Relaxed surfaces of SrCaHf2O6 (P42mc)

Miller indices refer to the conventional cell with roughly a = 8.1 Å, c = 8.1 Å. A slab's termination, or an adsorbate's site, needn't be the most stable one. Unless it was free, the lattice is the bulk crystal's, which may come from another functional.

A (100) slab (8 Ca, 16 Hf, 48 O and 8 Sr atoms), relaxed in r2SCAN+rVV10 with the first 28 atoms held:
80
Lattice="8.058 0 0 0 8.072 0 0 0 29.8934" pbc="T T F"
O 0 0.405 13.388
O 4.029 4.32 13.389
O 1.645 6.084 13.384
O 6.413 6.084 13.384
Hf 1.989 4.088 13.712
Hf 6.069 4.088 13.712
Hf 2.046 0.052 13.769
Hf 6.012 0.052 13.769
O 4.029 7.608 14.028
O 2.374 2.048 14.113
O 5.684 2.048 14.113
O 0 3.766 14.135
Sr 0 1.877 15.758
Ca 4.029 2.449 15.758
O 2.37 4.441 15.758
O 5.688 4.441 15.758
Sr 0 5.913 15.758
Ca 4.029 6.068 15.758
O 1.623 7.802 15.758
O 6.435 7.802 15.758
O 2.374 2.048 17.403
O 5.684 2.048 17.403
O 0 3.766 17.381
O 4.029 7.608 17.488
Hf 2.046 0.052 17.747
Hf 6.012 0.052 17.747
Hf 1.989 4.088 17.804
Hf 6.069 4.088 17.804
O 2.424 4.386 7.721
O 5.634 4.386 7.721
O 1.624 7.867 7.697
O 6.434 7.867 7.697
Sr 0 1.695 7.822
Ca 4.029 2.695 7.884
Sr 0 6.025 7.851
Ca 4.029 5.977 7.855
O 0 3.71 9.256
O 2.415 2.054 9.366
O 5.643 2.054 9.366
O 4.029 7.545 9.478
Hf 2.064 0.044 9.641
Hf 5.994 0.044 9.641
Hf 1.964 4.1 9.726
Hf 6.094 4.1 9.726
O 0 0.455 10.035
O 4.029 4.351 10.037
O 1.578 6.086 10.033
O 6.48 6.086 10.033
O 2.35 0.268 11.731
O 5.708 0.268 11.731
Ca 0 2.029 11.746
Sr 4.029 2.214 11.725
O 1.73 3.578 11.725
O 6.328 3.578 11.725
Ca 0 6.536 11.746
Sr 4.029 6.264 11.759
O 1.645 6.083 18.129
O 6.413 6.083 18.129
O 0 0.44 18.156
O 4.029 4.286 18.181
O 2.41 0.311 19.79
O 5.648 0.311 19.79
O 1.647 3.64 19.798
O 6.411 3.64 19.798
Sr 4.029 2.231 19.852
Sr 4.029 6.177 19.88
Ca 0 6.251 19.912
Ca 0 1.926 19.996
O 0 0.062 21.431
O 1.899 6.071 21.35
O 6.159 6.071 21.35
O 4.029 4.154 21.553
Hf 2.083 0.049 21.707
Hf 5.975 0.049 21.707
Hf 1.938 4.043 21.709
Hf 6.12 4.043 21.709
O 2.071 2.03 21.98
O 5.987 2.03 21.98
O 4.029 7.836 22.148
O 0 4.09 22.229

A (100) slab (8 Ca, 16 Hf, 48 O and 8 Sr atoms), relaxed in r2SCAN+rVV10 with the first 29 atoms held:
80
Lattice="8.058 0 0 0 8.072 0 0 0 29.861" pbc="T T F"
O 4.029 7.608 11.804
Hf 2.046 0.052 12.063
Hf 6.012 0.052 12.063
Hf 1.989 4.088 12.12
Hf 6.069 4.088 12.12
O 0 0.405 12.444
O 4.029 4.32 12.443
O 1.645 6.084 12.448
O 6.413 6.084 12.448
O 2.369 0.284 14.103
O 5.689 0.284 14.103
Ca 0 2.032 14.103
Sr 4.029 2.221 14.103
O 1.73 3.572 14.103
O 6.328 3.572 14.103
Sr 4.029 6.257 14.103
Ca 0 6.485 14.103
O 0 0.405 15.762
O 4.029 4.32 15.763
O 1.645 6.084 15.758
O 6.413 6.084 15.758
Hf 2.046 0.052 16.143
Hf 6.012 0.052 16.143
Hf 1.989 4.088 16.086
Hf 6.069 4.088 16.086
O 4.029 7.608 16.402
O 2.374 2.048 16.487
O 5.684 2.048 16.487
O 0 3.766 16.509
O 0 0.169 7.725
O 2.156 6.133 7.789
O 5.902 6.133 7.789
O 4.029 3.903 7.887
Hf 1.961 0.031 8.154
Hf 6.097 0.031 8.154
Hf 2.056 4.154 8.173
Hf 6.002 4.154 8.173
O 2.022 2.087 8.439
O 6.036 2.087 8.439
O 0 4.118 8.359
O 4.029 0.124 8.511
Ca 4.029 2.152 9.798
Ca 4.029 6.203 9.819
Sr 0 1.974 9.981
O 2.325 4.528 10.083
O 5.733 4.528 10.083
O 1.626 7.793 10.062
O 6.432 7.793 10.062
Sr 0 5.929 10.157
O 2.367 2.044 11.673
O 5.691 2.044 11.673
O 0 3.784 11.685
Sr 0 1.887 18.102
Ca 4.029 2.496 18.107
O 2.352 4.412 18.133
O 5.706 4.412 18.133
Sr 0 5.914 18.143
Ca 4.029 6.03 18.135
O 1.613 7.825 18.13
O 6.445 7.825 18.13
O 2.477 2.055 19.837
O 5.581 2.055 19.837
O 0 3.629 19.914
O 4.029 7.572 19.897
Hf 2.056 0.093 20.119
Hf 6.002 0.093 20.119
Hf 2.002 4.11 20.249
Hf 6.056 4.11 20.249
O 1.537 6.093 20.419
O 6.521 6.093 20.419
O 0 0.495 20.469
O 4.029 4.477 20.46
Ca 0 6.727 21.936
Sr 4.029 2.137 22.035
Ca 0 2.318 21.964
Sr 4.029 6.377 22.065
O 2.257 0.068 22.16
O 5.801 0.068 22.16
O 1.872 3.585 22.178
O 6.186 3.585 22.178

A (001) slab (8 Ca, 16 Hf, 48 O and 8 Sr atoms), relaxed in r2SCAN+rVV10 with the first 37 atoms held:
80
Lattice="8.058 0 0 0 8.058 0 0 0 30.4215" pbc="T T F"
O 1.623 0 11.931
O 6.435 0 11.931
Hf 2.046 1.989 12.252
Hf 6.012 1.989 12.252
Hf 2.046 6.069 12.252
Hf 6.012 6.069 12.252
O 2.369 4.029 12.484
O 5.689 4.029 12.484
O 0 2.37 12.605
O 0 5.688 12.605
Sr 0 0 14.077
O 2.374 1.645 14.248
O 5.684 1.645 14.248
Ca 0 4.029 14.232
O 2.374 6.413 14.248
O 5.684 6.413 14.248
Sr 4.029 4.029 14.421
Ca 4.029 0 14.649
O 1.73 4.029 15.772
O 6.328 4.029 15.772
O 0 1.623 15.967
O 0 6.435 15.967
Hf 1.989 2.046 16.288
Hf 6.069 2.046 16.288
Hf 1.989 6.012 16.288
Hf 6.069 6.012 16.288
O 4.029 2.369 16.52
O 4.029 5.689 16.52
O 2.37 0 16.642
O 5.688 0 16.642
Sr 0 0 18.113
Ca 4.029 0 18.268
O 1.645 2.374 18.284
O 6.413 2.374 18.284
O 1.645 5.684 18.284
O 6.413 5.684 18.284
Sr 4.029 4.029 18.457
O 2.089 4.029 7.81
O 5.969 4.029 7.81
O 0 1.822 8.002
O 0 6.236 8.002
Hf 1.974 2.098 8.317
Hf 6.084 2.098 8.317
Hf 1.974 5.96 8.317
Hf 6.084 5.96 8.317
O 2.135 0 8.535
O 5.923 0 8.535
O 4.029 2.037 8.645
O 4.029 6.021 8.645
Sr 0 0 9.928
Ca 4.029 0 9.902
O 1.653 2.415 10.241
O 6.405 2.415 10.241
Sr 4.029 4.029 10.25
O 1.653 5.643 10.241
O 6.405 5.643 10.241
Ca 0 4.029 10.579
O 4.029 1.727 11.79
O 4.029 6.331 11.79
Ca 0 4.029 18.309
O 4.029 1.645 19.906
O 4.029 6.413 19.906
O 1.583 0 20.072
O 6.475 0 20.072
Hf 2.036 1.988 20.344
Hf 6.022 1.988 20.344
Hf 2.036 6.07 20.344
Hf 6.022 6.07 20.344
O 2.372 4.029 20.599
O 5.686 4.029 20.599
O 0 2.339 20.688
O 0 5.719 20.688
Ca 0 4.029 22.014
Sr 0 0 22.104
Ca 4.029 0 22.19
O 2.33 1.731 22.328
O 5.728 1.731 22.328
O 2.33 6.327 22.328
O 5.728 6.327 22.328
Sr 4.029 4.029 22.383

A (101) slab (8 Ca, 16 Hf, 48 O and 8 Sr atoms), relaxed in r2SCAN+rVV10 with the first 32 atoms held:
80
Lattice="8.058 0 0 0 11.4057 0 0 0 26.3715" pbc="T T F"
O 4.029 4.162 11.248
Sr 0 7.041 11.677
O 4.029 10.444 11.726
Hf 2.046 4.344 11.795
Hf 6.012 4.344 11.795
Hf 1.989 10.052 11.791
Hf 6.069 10.052 11.791
Sr 4.029 1.582 11.92
O 0 9.525 11.863
Ca 0 1.743 12.081
Ca 4.029 7.446 12.081
O 0 4.325 12.314
O 1.645 0.29 12.969
O 6.413 0.29 12.969
O 2.374 5.999 12.962
O 5.684 5.999 12.962
O 2.369 3.067 13.403
O 5.689 3.067 13.403
O 2.37 8.856 13.489
O 5.688 8.856 13.489
O 0 7.232 14.16
O 4.029 0.914 14.501
Sr 0 9.897 14.528
Ca 0 4.304 14.638
Ca 4.029 10.007 14.638
Hf 2.046 1.462 14.683
Hf 6.012 1.462 14.683
O 0 1.981 14.663
Hf 1.989 7.16 14.687
Hf 6.069 7.16 14.687
Sr 4.029 4.438 14.771
O 4.029 7.096 15.079
O 2.134 3.311 8.122
O 5.924 3.311 8.122
O 2.008 9.027 8.066
O 6.05 9.027 8.066
O 0 1.193 8.485
Sr 0 4.446 8.639
O 4.029 6.715 8.632
Ca 0 10.127 8.72
O 0 7.094 8.793
Ca 4.029 4.361 8.878
Hf 2.07 7.349 8.994
Hf 5.988 7.349 8.994
Sr 4.029 10.139 9.01
O 4.029 1.249 9.109
Hf 1.944 1.623 9.061
Hf 6.114 1.623 9.061
O 1.795 11.092 10.053
O 6.263 11.092 10.053
O 1.729 5.496 10.159
O 6.329 5.496 10.159
O 2.327 8.239 10.735
O 5.731 8.239 10.735
O 1.699 2.514 10.784
O 6.359 2.514 10.784
O 1.745 5.341 15.714
O 6.313 5.341 15.714
O 1.728 11.118 15.787
O 6.33 11.118 15.787
O 2.275 2.596 16.392
O 5.783 2.596 16.392
O 1.721 8.306 16.366
O 6.337 8.306 16.366
O 4.029 9.713 17.421
Sr 0 1.435 17.532
Hf 1.939 4.498 17.478
Hf 6.119 4.498 17.478
Hf 1.986 10.183 17.481
Hf 6.072 10.183 17.481
O 4.029 4.376 17.628
Sr 4.029 7.182 17.636
Ca 4.029 1.614 17.69
O 0 3.856 17.776
Ca 0 7.407 17.757
O 0 9.805 18.012
O 2.172 0.456 18.416
O 5.886 0.456 18.416
O 1.863 6.187 18.402
O 6.196 6.187 18.402
